Relaxed structures: NaHSe

Shear strain was applied to NaHSe between [001] and [010]. The strain is the decrease of the right angle between them, in hundredths of a radian. Indices refer to the conventional cell of the ordered crystal (P21/m). Only the atoms relaxed in the strained cells.

NaHSe (P21/m), relaxed in r2SCAN (our DFT code):
{"group": "P2_1/m", "cell": {"a": 4.09, "b": 4.66, "c": 6.183, "beta": 100.21}, "sites": [["H", "2e", 0.4445, 0.75, 0.1038], ["Na", "2e", 0.2486, 0.25, 0.2593], ["Se", "2e", 0.2346, 0.25, 0.7443]]}

NaHSe (P21/m), relaxed in LAK (VASP):
{"group": "P2_1/m", "cell": {"a": 4.095, "b": 4.737, "c": 6.117, "beta": 99.18}, "sites": [["H", "2e", 0.4347, 0.75, 0.116], ["Na", "2e", 0.2219, 0.25, 0.254], ["Se", "2e", 0.237, 0.25, 0.7439]]}

NaHSe (P21/m), relaxed in HISS (our DFT code):
{"group": "P2_1/m", "cell": {"a": 4.091, "b": 4.684, "c": 6.19, "beta": 100.21}, "sites": [["H", "2e", 0.4447, 0.75, 0.1058], ["Na", "2e", 0.2441, 0.25, 0.2606], ["Se", "2e", 0.2354, 0.25, 0.7453]]}

NaHSe (P21/m), +0.75% shear strain between [001] and [010], relaxed in HSE06 (our DFT code):
{"group": "P-1", "cell": {"a": 4.112, "b": 4.694, "c": 6.223, "alpha": 89.57, "beta": 79.63, "gamma": 89.93}, "sites": [["H", "2i", 0.4465, 0.2477, 0.8953], ["Na", "2i", 0.2452, 0.7504, 0.7397], ["Se", "2i", 0.234, 0.749, 0.2557]]}

NaHSe (P21/m), +0.75% shear strain between [001] and [010], relaxed in PBEsol (our DFT code):
{"group": "P-1", "cell": {"a": 3.948, "b": 4.754, "c": 6.089, "alpha": 89.57, "beta": 80.58, "gamma": 89.93}, "sites": [["H", "2i", 0.4146, 0.2476, 0.8846], ["Na", "2i", 0.2479, 0.7502, 0.7408], ["Se", "2i", 0.2352, 0.7493, 0.2519]]}

NaHSe (P21/m), +0.75% shear strain between [001] and [010], relaxed in r2SCAN (our DFT code):
{"group": "P-1", "cell": {"a": 4.093, "b": 4.654, "c": 6.188, "alpha": 89.57, "beta": 79.67, "gamma": 89.93}, "sites": [["H", "2i", 0.4459, 0.248, 0.8972], ["Na", "2i", 0.249, 0.7506, 0.7405], ["Se", "2i", 0.2344, 0.7488, 0.2558]]}

NaHSe (P21/m), +0.75% shear strain between [001] and [010], relaxed in HISS (our DFT code):
{"group": "P-1", "cell": {"a": 4.092, "b": 4.684, "c": 6.19, "alpha": 89.57, "beta": 79.8, "gamma": 89.93}, "sites": [["H", "2i", 0.4453, 0.2479, 0.8944], ["Na", "2i", 0.2443, 0.7505, 0.7393], ["Se", "2i", 0.2353, 0.7489, 0.2547]]}

NaHSe (P21/m), +1.5% shear strain between [001] and [010], relaxed in HSE06 (our DFT code):
{"group": "P-1", "cell": {"a": 4.112, "b": 4.694, "c": 6.223, "alpha": 89.14, "beta": 79.63, "gamma": 89.85}, "sites": [["H", "2i", 0.4465, 0.2455, 0.8953], ["Na", "2i", 0.2452, 0.7507, 0.7397], ["Se", "2i", 0.234, 0.748, 0.2557]]}

NaHSe (P21/m), +1.5% shear strain between [001] and [010], relaxed in PBEsol (our DFT code):
{"group": "P-1", "cell": {"a": 3.948, "b": 4.754, "c": 6.089, "alpha": 89.14, "beta": 80.57, "gamma": 89.86}, "sites": [["H", "2i", 0.4147, 0.2452, 0.8846], ["Na", "2i", 0.2479, 0.7504, 0.7408], ["Se", "2i", 0.2352, 0.7485, 0.2519]]}

NaHSe (P21/m), +1.5% shear strain between [001] and [010], relaxed in r2SCAN (our DFT code):
{"group": "P-1", "cell": {"a": 4.093, "b": 4.654, "c": 6.188, "alpha": 89.14, "beta": 79.67, "gamma": 89.85}, "sites": [["H", "2i", 0.4459, 0.2458, 0.8972], ["Na", "2i", 0.2489, 0.7509, 0.7405], ["Se", "2i", 0.2344, 0.7478, 0.2558]]}

NaHSe (P21/m), +1.5% shear strain between [001] and [010], relaxed in HISS (our DFT code):
{"group": "P-1", "cell": {"a": 4.092, "b": 4.684, "c": 6.19, "alpha": 89.14, "beta": 79.8, "gamma": 89.85}, "sites": [["H", "2i", 0.4453, 0.2457, 0.8944], ["Na", "2i", 0.2443, 0.7509, 0.7393], ["Se", "2i", 0.2352, 0.7478, 0.2548]]}

NaHSe (P21/m), +2.25% shear strain between [001] and [010], relaxed in HSE06 (our DFT code):
{"group": "P-1", "cell": {"a": 4.112, "b": 4.694, "c": 6.223, "alpha": 88.71, "beta": 79.63, "gamma": 89.78}, "sites": [["H", "2i", 0.4466, 0.2432, 0.8952], ["Na", "2i", 0.2451, 0.7511, 0.7397], ["Se", "2i", 0.234, 0.747, 0.2558]]}

NaHSe (P21/m), +2.25% shear strain between [001] and [010], relaxed in PBEsol (our DFT code):
{"group": "P-1", "cell": {"a": 3.948, "b": 4.754, "c": 6.089, "alpha": 88.71, "beta": 80.57, "gamma": 89.79}, "sites": [["H", "2i", 0.4148, 0.2428, 0.8846], ["Na", "2i", 0.2478, 0.7505, 0.7409], ["Se", "2i", 0.2352, 0.7478, 0.252]]}

NaHSe (P21/m), +2.25% shear strain between [001] and [010], relaxed in r2SCAN (our DFT code):
{"group": "P-1", "cell": {"a": 4.093, "b": 4.654, "c": 6.188, "alpha": 88.71, "beta": 79.67, "gamma": 89.78}, "sites": [["H", "2i", 0.446, 0.2437, 0.8971], ["Na", "2i", 0.2488, 0.7514, 0.7405], ["Se", "2i", 0.2344, 0.7467, 0.2559]]}

NaHSe (P21/m), +2.25% shear strain between [001] and [010], relaxed in HISS (our DFT code):
{"group": "P-1", "cell": {"a": 4.092, "b": 4.684, "c": 6.19, "alpha": 88.71, "beta": 79.8, "gamma": 89.78}, "sites": [["H", "2i", 0.4454, 0.2436, 0.8944], ["Na", "2i", 0.2442, 0.7513, 0.7394], ["Se", "2i", 0.2352, 0.7468, 0.2548]]}
